Relaxed surfaces of Y2Cu2Ag (Cmmm)

Miller indices refer to the conventional cell with roughly a = 4.0 Å, b = 14.3 Å, c = 3.7 Å. A slab's termination, or an adsorbate's site, needn't be the most stable one. Unless it was free, the lattice is the bulk crystal's, which may come from another functional.

A (010) slab (2 Ag, 4 Cu and 4 Y atoms), relaxed in r2SCAN with the first 5 atoms held:
10
Lattice="3.6162 0 0 0 3.9998 0 0 0 27.5872" pbc="T T F"
Ag 1.808 2 6.604
Y 0 0 8.215
Cu 1.808 2 9.26
Cu 1.808 0 10.606
Y 0 2 11.65
Ag 1.808 0 13.421
Y 0 2 15.227
Cu 1.808 0 16.253
Cu 1.808 2 17.687
Y 0 0 18.578

A (010) slab with H added as an adsorbate (8 Ag, 16 Cu, 1 H and 16 Y atoms), relaxed in r2SCAN with the first 20 atoms held:
41
Lattice="0 7.9997 0 -7.2324 -3.9998 0 0 0 27.5872" pbc="T T F"
Ag -5.424 -2 6.604
Ag -5.424 2 6.604
Ag -1.808 2 6.604
Ag -1.808 6 6.604
Y -3.616 0 8.215
Y 0 0 8.215
Y -3.616 4 8.215
Y 0 4 8.215
Cu -5.424 -2 9.26
Cu -5.424 2 9.26
Cu -1.808 2 9.26
Cu -1.808 6 9.26
Cu -5.424 0 10.606
Cu -1.808 0 10.606
Cu -5.424 4 10.606
Cu -1.808 4 10.606
Y -3.616 -2 11.65
Y -3.616 2 11.65
Y 0 2 11.65
Y 0 6 11.65
Ag -5.424 -0.008 13.43
Ag -1.802 0.004 13.416
Ag -5.424 3.999 13.418
Ag -1.815 4.004 13.416
Y -7.223 -1.988 15.228
Y -3.626 -1.988 15.228
Y -3.613 1.996 15.226
Y -0.003 5.996 15.226
Cu -1.796 0.009 16.221
Cu -5.424 4.002 16.218
Cu -1.82 4.009 16.221
Cu -5.424 -0.008 16.27
Cu -5.424 -2.001 17.68
Cu -5.424 2.012 17.659
Cu -1.752 2.016 17.665
Cu -1.864 6.015 17.665
Y -3.58 0.079 18.525
Y -0.037 4.078 18.525
Y -3.617 3.988 18.55
Y 0.001 7.987 18.55
H -5.424 -2.607 19.23

A (010) slab with H added as an adsorbate (8 Ag, 16 Cu, 1 H and 16 Y atoms), relaxed in r2SCAN with the first 20 atoms held:
41
Lattice="0 7.9997 0 -7.2324 -3.9998 0 0 0 27.5872" pbc="T T F"
Ag -5.424 -2 6.604
Ag -5.424 2 6.604
Ag -1.808 2 6.604
Ag -1.808 6 6.604
Y -3.616 0 8.215
Y 0 0 8.215
Y -3.616 4 8.215
Y 0 4 8.215
Cu -5.424 -2 9.26
Cu -5.424 2 9.26
Cu -1.808 2 9.26
Cu -1.808 6 9.26
Cu -5.424 0 10.606
Cu -1.808 0 10.606
Cu -5.424 4 10.606
Cu -1.808 4 10.606
Y -3.616 -2 11.65
Y -3.616 2 11.65
Y 0 2 11.65
Y 0 6 11.65
Ag -5.419 0.001 13.429
Ag -1.802 0 13.422
Ag -5.419 3.999 13.429
Ag -1.802 4 13.422
Y -7.218 -2 15.224
Y -7.229 2 15.235
Y -3.601 2 15.229
Y -3.614 6 15.231
Cu -5.415 0.006 16.244
Cu -1.797 0 16.238
Cu -5.415 3.994 16.244
Cu -1.797 4 16.238
Cu -5.408 -2 17.637
Cu -5.418 2 17.691
Cu -1.776 2 17.673
Cu -1.819 6 17.682
Y -7.228 0.004 18.558
Y -3.591 0.017 18.552
Y -7.228 3.996 18.558
Y -3.591 3.983 18.552
H -5.486 -2 19.27

A (010) slab with S added as an adsorbate (8 Ag, 16 Cu, 1 S and 16 Y atoms), relaxed in r2SCAN with the first 20 atoms held:
41
Lattice="0 7.9997 0 -7.2324 -3.9998 0 0 0 27.5872" pbc="T T F"
Ag -5.424 -2 6.604
Ag -5.424 2 6.604
Ag -1.808 2 6.604
Ag -1.808 6 6.604
Y -3.616 0 8.215
Y 0 0 8.215
Y -3.616 4 8.215
Y 0 4 8.215
Cu -5.424 -2 9.26
Cu -5.424 2 9.26
Cu -1.808 2 9.26
Cu -1.808 6 9.26
Cu -5.424 0 10.606
Cu -1.808 0 10.606
Cu -5.424 4 10.606
Cu -1.808 4 10.606
Y -3.616 -2 11.65
Y -3.616 2 11.65
Y 0 2 11.65
Y 0 6 11.65
Ag -5.424 0 13.425
Ag -1.808 0.008 13.42
Ag -5.424 4 13.425
Ag -1.808 3.992 13.42
Y -7.224 -2 15.218
Y -3.624 -2 15.21
Y -7.225 2 15.21
Y -3.625 2 15.218
Cu -1.808 0.036 16.242
Cu -1.808 3.963 16.242
Cu -5.424 0 16.286
Cu -5.424 4 16.286
Cu -1.808 6 17.48
Cu -5.457 -2 17.706
Cu -5.392 2 17.706
Cu -1.808 2 17.72
Y -3.607 -0.041 18.655
Y -3.607 4.041 18.655
Y -0.009 4.041 18.655
Y -0.009 7.959 18.655
S -1.808 6 19.802

A (010) slab with Cl added as an adsorbate (8 Ag, 1 Cl, 16 Cu and 16 Y atoms), relaxed in r2SCAN with the first 20 atoms held:
41
Lattice="0 7.9997 0 -7.2324 -3.9998 0 0 0 27.5872" pbc="T T F"
Ag -5.424 -2 6.604
Ag -5.424 2 6.604
Ag -1.808 2 6.604
Ag -1.808 6 6.604
Y -3.616 0 8.215
Y 0 0 8.215
Y -3.616 4 8.215
Y 0 4 8.215
Cu -5.424 -2 9.26
Cu -5.424 2 9.26
Cu -1.808 2 9.26
Cu -1.808 6 9.26
Cu -5.424 0 10.606
Cu -1.808 0 10.606
Cu -5.424 4 10.606
Cu -1.808 4 10.606
Y -3.616 -2 11.65
Y -3.616 2 11.65
Y 0 2 11.65
Y 0 6 11.65
Ag -5.407 0 13.427
Ag -1.808 0 13.423
Ag -5.442 4 13.427
Ag -1.808 4 13.399
Y -7.216 -1.987 15.224
Y -7.216 1.987 15.224
Y -3.633 2.013 15.224
Y -3.633 5.986 15.224
Cu -1.808 4 16.203
Cu -5.393 0 16.287
Cu -1.808 0 16.251
Cu -5.456 4 16.287
Cu -1.808 2.001 17.596
Cu -1.808 5.999 17.596
Cu -5.424 -2 17.734
Cu -5.424 2 17.734
Y -7.229 0 18.537
Y -3.62 4 18.537
Y -3.557 0 18.756
Y -0.059 0 18.756
Cl -1.808 0 20.834

A (010) slab with Cl added as an adsorbate (8 Ag, 1 Cl, 16 Cu and 16 Y atoms), relaxed in r2SCAN with the first 20 atoms held:
41
Lattice="0 7.9997 0 -7.2324 -3.9998 0 0 0 27.5872" pbc="T T F"
Ag -5.424 -2 6.604
Ag -5.424 2 6.604
Ag -1.808 2 6.604
Ag -1.808 6 6.604
Y -3.616 0 8.215
Y 0 0 8.215
Y -3.616 4 8.215
Y 0 4 8.215
Cu -5.424 -2 9.26
Cu -5.424 2 9.26
Cu -1.808 2 9.26
Cu -1.808 6 9.26
Cu -5.424 0 10.606
Cu -1.808 0 10.606
Cu -5.424 4 10.606
Cu -1.808 4 10.606
Y -3.616 -2 11.65
Y -3.616 2 11.65
Y 0 2 11.65
Y 0 6 11.65
Ag -5.426 0 13.418
Ag -1.797 0 13.423
Ag -5.435 4 13.423
Ag -1.807 4 13.418
Y -3.616 -2 15.215
Y -3.616 2 15.215
Y 0 2.009 15.231
Y 0 5.991 15.231
Cu -5.42 0 16.255
Cu -1.812 0 16.265
Cu -5.421 4 16.265
Cu -1.812 4 16.255
Cu -5.425 -2.005 17.679
Cu -5.425 2.005 17.679
Cu -1.807 1.995 17.679
Cu -1.807 6.005 17.679
Y -3.612 0 18.6
Y -3.62 4 18.6
Y 0 4 18.586
Y 0 0 18.83
Cl 0 0 21.323

A (010) slab with OH added as an adsorbate (8 Ag, 16 Cu, 1 H, 1 O and 16 Y atoms), relaxed in r2SCAN with the first 20 atoms held:
42
Lattice="0 7.9997 0 -7.2324 -3.9998 0 0 0 27.5872" pbc="T T F"
Ag -5.424 -2 6.604
Ag -5.424 2 6.604
Ag -1.808 2 6.604
Ag -1.808 6 6.604
Y -3.616 0 8.215
Y 0 0 8.215
Y -3.616 4 8.215
Y 0 4 8.215
Cu -5.424 -2 9.26
Cu -5.424 2 9.26
Cu -1.808 2 9.26
Cu -1.808 6 9.26
Cu -5.424 0 10.606
Cu -1.808 0 10.606
Cu -5.424 4 10.606
Cu -1.808 4 10.606
Y -3.616 -2 11.65
Y -3.616 2 11.65
Y 0 2 11.65
Y 0 6 11.65
Ag -5.424 0.001 13.397
Ag -1.792 0 13.425
Ag -5.424 4.001 13.423
Ag -1.824 3.999 13.425
Y -3.602 -1.991 15.224
Y -3.598 1.993 15.225
Y -0.014 2.009 15.225
Y -0.019 5.993 15.225
Cu -5.424 0.007 16.183
Cu -1.783 -0.004 16.288
Cu -5.424 4.006 16.258
Cu -1.834 3.996 16.288
Cu -5.424 -1.967 17.581
Cu -5.424 1.986 17.582
Cu -1.786 1.994 17.733
Cu -1.831 5.994 17.732
Y -3.61 0.017 18.537
Y -0.006 4.017 18.536
Y -7.138 3.975 18.777
Y -3.711 3.975 18.777
O -5.425 4.096 20.24
H -5.425 4.93 20.728

A (010) slab with OH added as an adsorbate (8 Ag, 16 Cu, 1 H, 1 O and 16 Y atoms), relaxed in r2SCAN with the first 20 atoms held:
42
Lattice="0 7.9997 0 -7.2324 -3.9998 0 0 0 27.5872" pbc="T T F"
Ag -5.424 -2 6.604
Ag -5.424 2 6.604
Ag -1.808 2 6.604
Ag -1.808 6 6.604
Y -3.616 0 8.215
Y 0 0 8.215
Y -3.616 4 8.215
Y 0 4 8.215
Cu -5.424 -2 9.26
Cu -5.424 2 9.26
Cu -1.808 2 9.26
Cu -1.808 6 9.26
Cu -5.424 0 10.606
Cu -1.808 0 10.606
Cu -5.424 4 10.606
Cu -1.808 4 10.606
Y -3.616 -2 11.65
Y -3.616 2 11.65
Y 0 2 11.65
Y 0 6 11.65
Ag -5.423 -0.003 13.418
Ag -1.795 -0.003 13.424
Ag -5.437 3.997 13.424
Ag -1.81 3.997 13.418
Y -3.616 1.994 15.224
Y 0 2.003 15.227
Y -3.616 5.994 15.224
Y 0 5.986 15.227
Cu -5.435 -0.007 16.254
Cu -1.801 -0.005 16.269
Cu -5.431 3.994 16.269
Cu -1.798 3.993 16.254
Cu -5.448 -2.023 17.686
Cu -5.448 2.01 17.684
Cu -1.784 1.977 17.686
Cu -1.785 6.01 17.684
Y -3.629 -0.008 18.565
Y -3.604 3.992 18.565
Y 0 3.994 18.575
Y 0 7.991 18.992
O 0 7.987 21.008
H 0 7.972 21.961

A (010) slab (4 Ag, 8 Cu and 8 Y atoms), relaxed in r2SCAN:
20
Lattice="3.6162 0 0 0 7.9997 0 0 0 29.3742" pbc="T T F"
Ag 1.808 6 7.894
Y 0 0.035 9.498
Y 0 3.964 9.498
Cu 1.808 2 10.445
Cu 1.808 6 10.519
Cu 1.808 0.016 11.87
Cu 1.808 3.983 11.87
Y 0 2 12.903
Y 0 6 12.888
Ag 1.808 4.032 14.687
Ag 1.808 7.968 14.687
Y 0 2 16.471
Y 0 6 16.486
Cu 1.808 0.016 17.504
Cu 1.808 3.983 17.504
Cu 1.808 2 18.929
Cu 1.808 6 18.855
Y 0 0.035 19.876
Y 0 3.964 19.876
Ag 1.808 6 21.48

A (041) slab (6 Ag, 12 Cu and 12 Y atoms), relaxed in r2SCAN:
30
Lattice="3.9998 0 0 1.9999 10.091 0 0 0 28.8942" pbc="T T F"
Cu 3.998 5.669 7.72
Y 1.999 3.591 8.197
Y 3.998 8.627 8.155
Ag 3.999 0.981 8.452
Cu 1.999 6.601 8.565
Cu 3.999 3.087 10.133
Y 3.999 6.015 10.6
Ag 1.999 8.598 10.578
Y 1.999 1.012 10.753
Cu 1.999 4.018 11.134
Cu 3.999 0.381 12.747
Y 3.998 3.395 13.16
Ag 2 5.923 13.191
Y 4 8.454 13.192
Cu 1.999 1.361 13.714
Cu 2.001 7.901 15.18
Y 4 0.809 15.702
Ag 2 3.339 15.703
Y 4.001 5.868 15.734
Cu 4.001 8.881 16.148
Cu 2.001 5.244 17.76
Y 2.001 8.25 18.141
Ag 2.001 0.664 18.316
Y 4.001 3.247 18.294
Cu 4.001 6.175 18.761
Cu 2.001 2.662 20.329
Ag 4.001 8.281 20.442
Y 4.001 0.635 20.739
Y 2.001 5.671 20.697
Cu 4.001 3.593 21.174

A (111) slab (6 Ag, 12 Cu and 12 Y atoms), relaxed in r2SCAN:
30
Lattice="5.3922 0 0 -1.4835 7.1638 0 0 0 29.5353" pbc="T T F"
Cu 4.268 3.952 7.713
Y 1.6 4.9 7.977
Ag -1.089 6.652 8.355
Y 3.083 1.326 8.591
Cu 0.366 2.259 8.554
Cu 1.772 3.348 10.254
Y 4.451 4.345 10.447
Ag 1.753 6.155 10.774
Y 0.556 0.751 11.138
Cu 3.239 1.755 11.373
Cu 4.736 2.876 12.926
Y 2.036 3.903 13.113
Ag -0.653 5.656 13.452
Y 3.521 0.244 13.803
Cu 0.831 1.267 13.969
Cu 2.278 2.382 15.566
Y -0.412 3.404 15.732
Ag 2.279 5.156 16.083
Y -0.41 6.909 16.422
Cu 3.765 0.772 16.61
Cu -0.13 1.893 18.163
Y 2.553 2.897 18.397
Ag -0.128 4.657 18.762
Y 2.566 6.467 19.088
Cu 1.337 0.3 19.282
Y 0.026 2.322 20.944
Cu 2.743 1.389 20.982
Ag 2.715 4.16 21.18
Y 0.026 5.912 21.558
Cu 2.749 6.86 21.822

A (061) slab (12 Ag, 24 Cu and 24 Y atoms), relaxed in r2SCAN:
60
Lattice="3.9998 0 0 0 25.8622 0 0 0 27.1076" pbc="T T F"
Ag 2 24.581 7.807
Cu 2 3.231 8.139
Cu 0 16.164 8.132
Y 0 1.142 8.32
Y 2 14.083 8.367
Y 2 5.981 9.147
Y 0 18.922 9.14
Cu 0 3.95 9.176
Cu 2 16.882 9.18
Ag 0 8.226 9.94
Ag 2 21.189 9.907
Y 2 10.795 10.044
Cu 0 12.88 10
Y 0 23.707 10.044
Cu 2 0.003 10.081
Y 2 2.873 11.033
Y 0 15.799 11.032
Cu 0 0.749 11.199
Cu 2 13.672 11.187
Ag 2 18.365 11.539
Ag 0 5.425 11.551
Cu 0 10.019 11.929
Cu 2 22.946 11.946
Y 2 7.839 12.2
Y 0 20.769 12.188
Y 0 12.792 13.046
Cu 2 10.754 13.053
Cu 0 23.671 13.078
Y 2 25.722 13.069
Ag 0 2.306 13.55
Ag 2 15.25 13.557
Y 0 17.696 14.039
Cu 2 19.747 14.03
Y 2 4.765 14.061
Cu 0 6.802 14.055
Y 0 9.717 14.907
Y 2 22.65 14.92
Cu 2 7.537 15.178
Cu 0 20.473 15.162
Ag 2 12.131 15.556
Ag 0 25.054 15.569
Cu 0 3.884 15.921
Cu 2 16.808 15.908
Y 2 1.757 16.076
Y 0 14.683 16.074
Cu 0 17.554 17.027
Cu 2 4.676 17.107
Y 0 6.762 17.064
Y 2 19.712 17.063
Ag 2 9.33 17.167
Ag 0 22.23 17.2
Cu 0 0.674 17.928
Cu 2 13.606 17.932
Y 0 11.575 17.961
Y 2 24.496 17.967
Y 0 3.473 18.74
Y 2 16.415 18.787
Cu 2 1.392 18.975
Cu 0 14.325 18.968
Ag 0 18.838 19.3
